Relaxed structures from a DFT study of gaseous MoCpH; name: (cyclopentadienyl)hydridomolybdenum

They can include metastable forms and fragments. An ion may have rearranged or come apart. Learned potentials proposed many of the starting structures.

The neutral form of MoCpH (5 C, 6 H and 1 Mo atoms, triplet), relaxed in ωB97X-D3(BJ):
12
pbc="F F F"
Mo -1.2 -0.307 -0.708
C 1.03 0.334 -0.832
C 0.217 1.245 -0.092
C -0.326 0.527 1.04
C 0.142 -0.838 0.939
C 0.984 -0.922 -0.21
H 1.54 0.557 -1.758
H 0.095 2.296 -0.301
H -0.898 0.949 1.851
H -0.047 -1.632 1.645
H 1.452 -1.823 -0.581
H -2.99 -0.386 -0.993

The cation of MoCpH (5 C, 6 H and 1 Mo atoms, charge +1, quartet), relaxed in ωB97X-D3(BJ):
12
pbc="F F F"
Mo -0.099 -1.543 0.016
C -0.896 0.435 -0.714
C 0.417 0.363 -1.278
C 1.342 0.316 -0.224
C 0.612 0.354 1.006
C -0.773 0.48 0.703
H -1.824 0.472 -1.268
H 0.646 0.317 -2.334
H 2.415 0.226 -0.316
H 1.04 0.323 1.999
H -1.582 0.55 1.415
H -1.299 -2.293 0.995

The anion of MoCpH (5 C, 6 H and 1 Mo atoms, charge -1, sextet), relaxed in ωB97X-D3(BJ):
12
pbc="F F F"
Mo 1.01 -1.379 -0.361
C -1.12 -0.504 0.585
C -1.104 -0.135 -0.786
C -0.091 0.84 -0.963
C 0.528 1.059 0.291
C -0.118 0.243 1.251
H -1.795 -1.215 1.043
H -1.764 -0.514 -1.553
H 0.178 1.315 -1.897
H 1.354 1.729 0.482
H 0.127 0.182 2.303
H 2.794 -1.621 -0.396
